Relaxed structures: Ca3SnSe4

The outermost plane of Ca on both faces of a (110) film of Ca3SnSe4 was replaced by Mg, Zn or Cd. The film has 32 atoms in its cell. They relaxed, at the in-plane lattice that an earlier step gave it.

A (110) film of Ca3SnSe4, about 12 Å thick ({100} on the underlying cubic axes), relaxed in PBEsol:
32
Lattice="11.8333 0 0 0 5.8919 0 0 0 21.8441" pbc="T T F"
Se 0 0 6.476
Se 5.917 0 6.528
Se 2.907 2.946 6.497
Sn 5.917 2.946 6.523
Se 8.927 2.946 6.497
Ca 2.918 0 6.626
Ca 8.915 0 6.626
Ca 0 2.946 6.637
Sn 5.917 0 9.319
Se 5.917 2.946 9.276
Ca 0 0 9.426
Ca 2.955 2.946 9.411
Ca 8.879 2.946 9.411
Se 2.939 0 9.479
Se 8.895 0 9.479
Se 0 2.946 9.497
Se 0 0 12.347
Ca 2.955 0 12.433
Ca 8.879 0 12.433
Ca 0 2.946 12.418
Se 2.939 2.946 12.365
Se 8.895 2.946 12.365
Sn 5.917 2.946 12.525
Se 5.917 0 12.568
Ca 0 0 15.207
Ca 2.918 2.946 15.218
Ca 8.915 2.946 15.218
Se 2.907 0 15.347
Sn 5.917 0 15.321
Se 8.927 0 15.347
Se 5.917 2.946 15.316
Se 0 2.946 15.369

A (110) film of Ca3SnSe4, about 12 Å thick ({100} on the underlying cubic axes), relaxed in r2SCAN:
32
Lattice="11.8333 0 0 0 5.8919 0 0 0 21.8441" pbc="T T F"
Se 0 0 6.413
Se 2.902 2.946 6.428
Sn 5.917 2.946 6.385
Se 8.931 2.946 6.428
Se 5.917 0 6.498
Ca 2.913 0 6.564
Ca 8.92 0 6.564
Ca 0 2.946 6.57
Se 5.917 2.946 9.133
Sn 5.917 0 9.271
Ca 0 0 9.409
Ca 2.959 2.946 9.384
Ca 8.874 2.946 9.384
Se 2.935 0 9.457
Se 8.899 0 9.457
Se 0 2.946 9.471
Se 0 0 12.373
Ca 0 2.946 12.435
Se 2.935 2.946 12.388
Se 8.899 2.946 12.388
Ca 2.959 0 12.46
Ca 8.874 0 12.46
Sn 5.917 2.946 12.573
Se 5.917 0 12.711
Ca 0 0 15.274
Ca 2.913 2.946 15.28
Se 5.917 2.946 15.346
Ca 8.92 2.946 15.28
Se 2.902 0 15.417
Se 8.931 0 15.417
Se 0 2.946 15.431
Sn 5.917 0 15.459

A (110) film of Ca3SnSe4, about 12 Å thick ({100} on the underlying cubic axes), with Mg for the outermost Ca, relaxed in PBEsol:
32
Lattice="11.8333 0 0 0 5.8919 0 0 0 21.8866" pbc="T T F"
Se 2.732 2.946 6.535
Sn 5.917 2.946 6.524
Se 9.102 2.946 6.535
Se 0 0 6.562
Se 5.917 0 6.576
Mg 2.708 0 6.878
Mg 9.125 0 6.878
Mg 0 2.946 6.888
Sn 5.917 0 9.295
Se 5.917 2.946 9.261
Ca 2.956 2.946 9.398
Ca 8.878 2.946 9.398
Ca 0 0 9.459
Se 2.93 0 9.48
Se 8.903 0 9.48
Se 0 2.946 9.527
Se 0 0 12.36
Ca 0 2.946 12.428
Se 2.93 2.946 12.406
Se 8.903 2.946 12.406
Ca 2.956 0 12.488
Ca 8.878 0 12.488
Se 5.917 0 12.625
Sn 5.917 2.946 12.592
Mg 0 0 14.999
Mg 2.708 2.946 15.008
Mg 9.125 2.946 15.008
Se 0 2.946 15.324
Se 5.917 2.946 15.311
Se 2.732 0 15.351
Sn 5.917 0 15.363
Se 9.102 0 15.351

A (110) film of Ca3SnSe4, about 12 Å thick ({100} on the underlying cubic axes), with Mg for the outermost Ca, relaxed in r2SCAN:
32
Lattice="11.8333 0 0 0 5.8919 0 0 0 21.8866" pbc="T T F"
Sn 5.917 2.946 6.378
Se 0 0 6.528
Se 2.703 2.946 6.482
Se 9.13 2.946 6.482
Se 5.917 0 6.552
Mg 2.669 0 6.839
Mg 9.164 0 6.839
Mg 0 2.946 6.84
Se 5.917 2.946 9.104
Sn 5.917 0 9.249
Se 2.924 0 9.447
Se 8.91 0 9.447
Ca 2.962 2.946 9.369
Ca 8.872 2.946 9.369
Ca 0 0 9.455
Se 0 2.946 9.498
Se 0 0 12.389
Ca 0 2.946 12.431
Se 2.924 2.946 12.44
Se 8.91 2.946 12.44
Ca 2.962 0 12.518
Ca 8.872 0 12.518
Sn 5.917 2.946 12.637
Se 5.917 0 12.782
Mg 0 0 15.046
Mg 2.669 2.946 15.048
Mg 9.164 2.946 15.048
Se 5.917 2.946 15.334
Se 2.703 0 15.404
Se 9.13 0 15.404
Se 0 2.946 15.358
Sn 5.917 0 15.508

A (110) film of Ca3SnSe4, about 12 Å thick ({100} on the underlying cubic axes), with Zn for the outermost Ca, relaxed in PBEsol:
32
Lattice="11.8333 0 0 0 5.8919 0 0 0 21.8866" pbc="T T F"
Se 0 0 6.506
Se 2.464 2.946 6.528
Sn 5.917 2.946 6.497
Se 9.37 2.946 6.528
Se 5.917 0 6.553
Zn 0 2.946 6.982
Zn 2.386 0 7.099
Zn 9.448 0 7.099
Sn 5.917 0 9.203
Se 5.917 2.946 9.216
Ca 2.925 2.946 9.328
Ca 8.908 2.946 9.328
Ca 0 0 9.451
Se 2.933 0 9.486
Se 8.901 0 9.486
Se 0 2.946 9.556
Se 0 0 12.33
Ca 0 2.946 12.436
Se 2.933 2.946 12.401
Se 8.901 2.946 12.401
Ca 2.925 0 12.558
Ca 8.908 0 12.558
Se 5.917 0 12.67
Sn 5.917 2.946 12.684
Zn 2.386 2.946 14.787
Zn 9.448 2.946 14.787
Zn 0 0 14.904
Se 5.917 2.946 15.334
Se 2.464 0 15.359
Sn 5.917 0 15.39
Se 9.37 0 15.359
Se 0 2.946 15.38

A (110) film of Ca3SnSe4, about 12 Å thick ({100} on the underlying cubic axes), with Zn for the outermost Ca, relaxed in r2SCAN:
32
Lattice="11.8333 0 0 0 5.8919 0 0 0 21.8866" pbc="T T F"
Sn 5.917 2.946 6.31
Se 0 0 6.462
Se 5.917 0 6.537
Se 2.461 2.946 6.467
Se 9.372 2.946 6.467
Zn 0 2.946 6.9
Zn 2.372 0 7.057
Zn 9.461 0 7.057
Se 5.917 2.946 9.012
Sn 5.917 0 9.174
Ca 2.938 2.946 9.286
Ca 8.895 2.946 9.286
Se 2.921 0 9.445
Se 8.912 0 9.445
Ca 0 0 9.452
Se 0 2.946 9.523
Se 0 0 12.363
Ca 0 2.946 12.435
Se 2.921 2.946 12.442
Se 8.912 2.946 12.442
Ca 2.938 0 12.601
Ca 8.895 0 12.601
Sn 5.917 2.946 12.712
Se 5.917 0 12.874
Zn 2.372 2.946 14.83
Zn 9.461 2.946 14.83
Zn 0 0 14.987
Se 5.917 2.946 15.349
Se 2.461 0 15.419
Se 9.372 0 15.419
Se 0 2.946 15.424
Sn 5.917 0 15.577

A (110) film of Ca3SnSe4, about 12 Å thick ({100} on the underlying cubic axes), with Cd for the outermost Ca, relaxed in PBEsol:
32
Lattice="11.8333 0 0 0 5.8919 0 0 0 21.8866" pbc="T T F"
Se 0 0 6.481
Se 2.787 2.946 6.463
Sn 5.917 2.946 6.541
Se 9.046 2.946 6.463
Se 5.917 0 6.556
Cd 2.824 0 6.807
Cd 9.01 0 6.807
Cd 0 2.946 6.811
Sn 5.917 0 9.314
Se 5.917 2.946 9.278
Ca 0 0 9.387
Ca 2.933 2.946 9.356
Ca 8.9 2.946 9.356
Se 2.939 0 9.523
Se 8.895 0 9.523
Se 0 2.946 9.559
Se 0 0 12.328
Se 2.939 2.946 12.364
Se 8.895 2.946 12.364
Ca 2.933 0 12.531
Ca 8.9 0 12.531
Ca 0 2.946 12.5
Se 5.917 0 12.608
Sn 5.917 2.946 12.573
Cd 0 0 15.075
Cd 2.824 2.946 15.08
Cd 9.01 2.946 15.08
Sn 5.917 0 15.346
Se 5.917 2.946 15.331
Se 2.787 0 15.424
Se 9.046 0 15.424
Se 0 2.946 15.406

A (110) film of Ca3SnSe4, about 12 Å thick ({100} on the underlying cubic axes), with Cd for the outermost Ca, relaxed in r2SCAN:
32
Lattice="11.8333 0 0 0 5.8919 0 0 0 21.8866" pbc="T T F"
Se 0 0 6.436
Se 2.777 2.946 6.402
Sn 5.917 2.946 6.375
Se 9.056 2.946 6.402
Se 5.917 0 6.544
Cd 2.812 0 6.749
Cd 9.021 0 6.749
Cd 0 2.946 6.731
Se 5.917 2.946 9.104
Sn 5.917 0 9.277
Ca 2.942 2.946 9.329
Ca 8.891 2.946 9.329
Ca 0 0 9.383
Se 2.933 0 9.49
Se 8.9 0 9.49
Se 0 2.946 9.525
Se 0 0 12.362
Se 2.933 2.946 12.396
Se 8.9 2.946 12.396
Ca 0 2.946 12.504
Ca 2.942 0 12.558
Ca 8.891 0 12.558
Sn 5.917 2.946 12.609
Se 5.917 0 12.782
Cd 2.812 2.946 15.138
Cd 9.021 2.946 15.138
Cd 0 0 15.155
Se 5.917 2.946 15.343
Se 2.777 0 15.485
Sn 5.917 0 15.512
Se 9.056 0 15.485
Se 0 2.946 15.45
